Relaxed point defects in LaAl2 (Fd-3m)

Each is one defect in a periodic cell, named by the atoms that it adds and removes. Nearby atoms may have rearranged, and its site needn't be the most stable one. Unless it was free, the lattice is the bulk crystal's, which may come from another functional.

One La vacancy (Al32La15), relaxed in r2SCAN:
47
Lattice="8.1336 -8.1336 0 8.1336 0 -8.1336 -16.2672 16.2672 16.2672" pbc="T T T"
Al 12.216 -6.092 -6.092
Al 10.175 -4.051 -6.092
Al 10.175 -6.092 -4.051
Al 8.11 -0.023 -4.038
La 9.154 -3.05 -3.05
La 5.084 1.021 -3.05
La 7.114 -1.02 -1.02
La 2.913 2.913 -0.88
Al 8.11 -4.038 -0.023
Al 4.096 -0.023 -0.023
Al 6.084 2.042 -0.008
Al 2.042 6.084 -0.008
La 5.084 -3.05 1.021
Al 6.084 -0.008 2.042
Al -0.008 6.084 2.042
Al 4.096 2.057 2.057
Al 2.057 4.096 2.057
La 2.913 -0.88 2.913
La -0.88 2.913 2.913
Al 2.057 2.057 4.096
Al -4.06 4.074 4.074
Al -2.04 6.093 4.074
Al -0.008 8.125 4.083
La 1.013 5.084 5.084
La -3.05 9.146 5.084
Al 2.042 -0.008 6.084
Al -0.008 2.042 6.084
Al -2.04 4.074 6.093
Al -4.06 6.093 6.093
La -5.081 11.187 7.114
La -0.88 7.254 7.254
Al -0.008 4.083 8.125
Al -4.051 8.125 8.125
Al -2.063 10.19 8.11
Al -6.077 14.205 8.11
La -3.05 5.084 9.146
La -7.117 9.15 9.15
Al -2.063 8.11 10.19
Al -8.157 14.205 10.19
La -5.081 7.114 11.187
La -9.153 11.187 11.187
Al -12.19 12.211 12.211
Al -10.177 14.223 12.211
Al -6.077 8.11 14.205
Al -8.157 10.19 14.205
Al -10.177 12.211 14.223
Al -12.19 14.223 14.223

One Al vacancy (Al31La16), relaxed in r2SCAN:
47
Lattice="8.1336 -8.1336 0 8.1336 0 -8.1336 -16.2672 16.2672 16.2672" pbc="T T T"
Al 8.133 -2.034 -6.097
Al 6.099 -0.001 -6.097
Al 6.127 -2.007 -4.003
La 9.144 -3.06 -3.06
La 5.073 1.011 -3.06
Al 8.133 -6.097 -2.034
Al 6.127 -4.003 -2.007
Al 4.131 -2.007 -2.007
Al 2.037 -0.001 -2.034
La 7.166 -0.968 -0.968
La 3.06 3.06 -1.011
Al 6.099 -6.097 -0.001
Al 2.037 -2.034 -0.001
Al 4.067 0 0
Al 6.097 2.034 0.001
Al 0 4.067 0
Al 2.034 6.097 0.001
La 5.073 -3.06 1.011
La 0.968 0.968 0.968
Al 6.097 0.001 2.034
Al 4.003 2.007 2.007
Al 2.007 4.003 2.007
Al 0.001 6.097 2.034
La 3.06 -1.011 3.06
La -1.011 3.06 3.06
Al 2.007 2.007 4.003
Al 0 0 4.067
Al -4.067 4.067 4.067
Al -2.018 6.116 4.088
La 1.031 5.069 5.069
La -3.065 9.165 5.069
Al 2.034 0.001 6.097
Al 0.001 2.034 6.097
Al -2.018 4.088 6.116
Al -4.045 6.116 6.116
La -1.006 7.127 7.127
La -5.069 11.198 7.103
Al -4.067 8.134 8.134
Al -8.134 12.2 8.134
La -7.127 9.14 9.14
La -3.065 5.069 9.165
Al -4.088 10.152 10.152
Al -6.116 12.179 10.152
La -5.069 7.103 11.198
La -9.165 11.198 11.198
Al -8.134 8.134 12.2
Al -6.116 10.152 12.179
